Relaxed point defects in K2SeCl4 (I4/mmm)

Each is one defect in a periodic cell, named by the atoms that it adds and removes. Nearby atoms may have rearranged, and its site needn't be the most stable one. Unless it was free, the lattice is the bulk crystal's, which may come from another functional.

S in place of one Cl atom (Cl31K16SSe8, charge -1), relaxed in r2SCAN+rVV10:
56
Lattice="7.069 7.069 -8.0424 7.069 7.069 8.0424 7.069 -7.069 -8.0424" pbc="T T T"
Cl 12.331 -1.796 -11.961
Cl 12.329 1.788 -12.018
K 10.559 0.009 -10.038
K 14.119 3.567 -10.048
Se 7.33 -6.797 -8.046
S 8.861 -5.262 -8.038
Cl 8.825 -1.747 -8.043
Se 7.073 -0.007 -8.037
Cl 12.405 1.738 -8.045
Cl 15.869 1.743 -8.045
Cl 8.782 1.763 -8.045
Cl 8.871 5.282 -8.04
Cl 12.39 5.341 -8.042
Cl 15.817 5.328 -8.04
K 6.998 3.657 -6.082
K 17.799 6.998 -6.093
K 7.085 -3.588 -6.026
K 10.56 0.009 -6.05
K 14.116 3.564 -6.037
K 10.543 7.086 -6.041
Cl 12.334 -1.795 -4.128
Cl 12.327 1.787 -4.065
Cl 5.263 -1.792 -4.017
Cl 8.877 -1.79 -4.006
Cl 5.265 1.795 -4.028
Cl 8.872 1.79 -4.021
Se 10.594 3.526 -4.016
Se 17.667 3.532 -4.032
Cl 8.866 5.27 -3.98
Cl 12.332 5.274 -4.026
Cl 15.941 5.28 -4.036
Cl 12.339 8.862 -4.017
Cl 15.943 8.86 -4.026
Se 10.603 10.6 -4.003
Se 17.665 10.596 -4.018
Cl 8.875 8.863 -3.919
K 3.468 0.019 -2.001
K 7.084 3.492 -2.007
K 14.154 3.477 -2.012
K 10.638 7.052 -1.999
K 14.068 10.73 -1.963
K 10.734 -0.072 -1.947
Se 7.06 -0.002 -0.01
Cl 8.818 1.713 -0.002
Cl 5.337 1.764 -0.003
Cl 12.355 1.83 0.006
Cl 5.345 5.329 -0.004
Cl 8.804 5.324 -0.003
Cl 12.423 5.317 -0.001
Se 7.072 7.069 0.011
Cl 12.414 8.761 -0.004
Cl 12.182 12.169 0.002
K 7.083 3.491 2.001
K 10.638 7.054 1.995
Cl 8.871 8.864 3.919
Cl 8.867 5.27 3.973

S in place of one Cl atom (Cl31K16SSe8, charge +1), loosely relaxed in r2SCAN+rVV10:
56
Lattice="7.069 7.069 -8.0424 7.069 7.069 8.0424 7.069 -7.069 -8.0424" pbc="T T T"
Cl 12.333 -1.791 -12.087
Cl 12.331 1.79 -12.099
Se 10.61 -3.526 -12.011
K 14.15 3.492 -10.072
K 10.608 0.022 -10.049
Cl 8.8 -1.735 -8.067
Cl 15.882 5.32 -8.069
Cl 19.582 5.449 -8.136
Cl 12.412 1.734 -8.04
Cl 15.866 1.736 -8.026
Cl 8.788 1.768 -8.048
Cl 12.461 5.294 -8.03
Se 14.178 7.049 -8.031
Cl 8.824 5.416 -7.921
Se 7.351 7.352 -7.584
K 10.601 0.016 -6.057
K 17.659 7.026 -6.057
K 7.054 -3.375 -6.001
K 7.02 3.522 -6.047
K 14.158 3.499 -6.008
K 10.752 7.053 -6.013
Se 10.588 -3.538 -4.072
Cl 12.307 -1.816 -4.059
Cl 8.863 5.276 -4.061
Cl 8.851 8.846 -4.112
Cl 5.272 -1.804 -4.031
Cl 8.884 -1.783 -4.026
Cl 5.262 1.804 -4.007
Cl 8.868 1.794 -4.031
Cl 12.325 1.796 -4
Se 10.571 3.526 -4.033
Cl 12.316 5.28 -4.043
Cl 15.95 5.277 -4.014
Cl 12.33 8.883 -4.024
Cl 15.943 8.862 -4.028
Se 17.663 10.581 -4.043
K 3.687 -0.109 -2.026
K 10.63 -0.011 -2.008
K 7.088 3.539 -2.02
K 14.031 3.684 -2.045
K 10.562 7.086 -2.019
K 14.12 10.623 -2.007
S 1.664 1.66 -0.215
Cl 5.348 1.731 -0.013
Cl 8.83 1.724 -0.018
Cl 5.341 5.323 -0.017
Cl 8.8 5.323 -0.004
Cl 12.374 5.376 0.002
Se 7.064 7.056 0.004
Se 14.122 7.101 -0.002
Cl 12.395 8.809 0
Cl 12.498 1.771 0.131
K 7.095 3.538 2.005
K 10.565 7.078 2.03
Cl 8.87 5.275 4.065
Cl 8.889 8.882 4.193

S in place of one Cl atom (Cl31K16SSe8, atomic moments summing to 0.6 μB), loosely relaxed in r2SCAN+rVV10:
56
Lattice="7.069 7.069 -8.0424 7.069 7.069 8.0424 7.069 -7.069 -8.0424" pbc="T T T"
Cl 12.327 1.783 -12.091
Se 10.605 -3.531 -12.034
Cl 12.33 -1.794 -12.022
K 14.14 3.507 -10.076
K 10.588 0.013 -10.041
Se 7.324 -6.807 -8.042
S 8.801 -5.327 -8.042
Cl 8.816 -1.755 -8.041
Cl 12.405 1.737 -8.044
Cl 15.872 1.746 -8.044
Cl 8.775 1.759 -8.043
Cl 12.418 5.294 -8.042
Cl 15.824 5.315 -8.04
Cl 8.835 5.357 -8.041
Se 14.14 7.05 -8.049
K 6.997 3.57 -6.063
K 17.707 6.999 -6.075
K 7.022 -3.437 -6.01
K 10.589 0.014 -6.044
K 14.139 3.505 -6.01
K 10.698 7.019 -6.022
Cl 12.332 -1.795 -4.065
Cl 8.864 5.268 -4.052
Cl 8.87 8.86 -4.085
Cl 5.266 -1.792 -4.023
Cl 8.877 -1.788 -4.024
Cl 5.268 1.797 -4.015
Cl 8.871 1.79 -4.021
Cl 12.326 1.783 -3.992
Se 10.585 3.516 -4.023
Cl 12.334 5.276 -4.021
Cl 15.943 5.282 -4.02
Cl 12.34 8.864 -4.027
Cl 15.941 8.86 -4.021
Se 17.656 10.585 -4.019
K 3.627 -0.051 -2.02
K 10.639 -0.072 -1.967
K 7.084 3.521 -2.013
K 14.091 3.632 -2.032
K 10.574 7.072 -2.023
K 14.067 10.641 -1.98
Cl 8.812 1.711 -0.001
Cl 5.324 1.755 -0.001
Cl 12.432 1.789 0
Cl 5.344 5.328 0
Cl 8.8 5.321 0
Cl 12.379 5.344 0.001
Se 7.067 7.063 0.001
Se 14.123 7.075 -0.002
Cl 12.399 8.768 -0.002
Cl 12.318 12.309 0.001
K 7.085 3.519 2.011
K 10.574 7.074 2.022
Se 3.539 3.537 3.991
Cl 8.865 5.268 4.049
Cl 8.868 8.86 4.085
